Relaxed crystal structures

GaTe (Fm-3m), relaxed in r2SCAN:
{"group": "Fm-3m", "cell": {"a": 5.859}, "sites": [["Ga", "4a", 0, 0, 0], ["Te", "4b", 0.5, 0.5, 0.5]]}
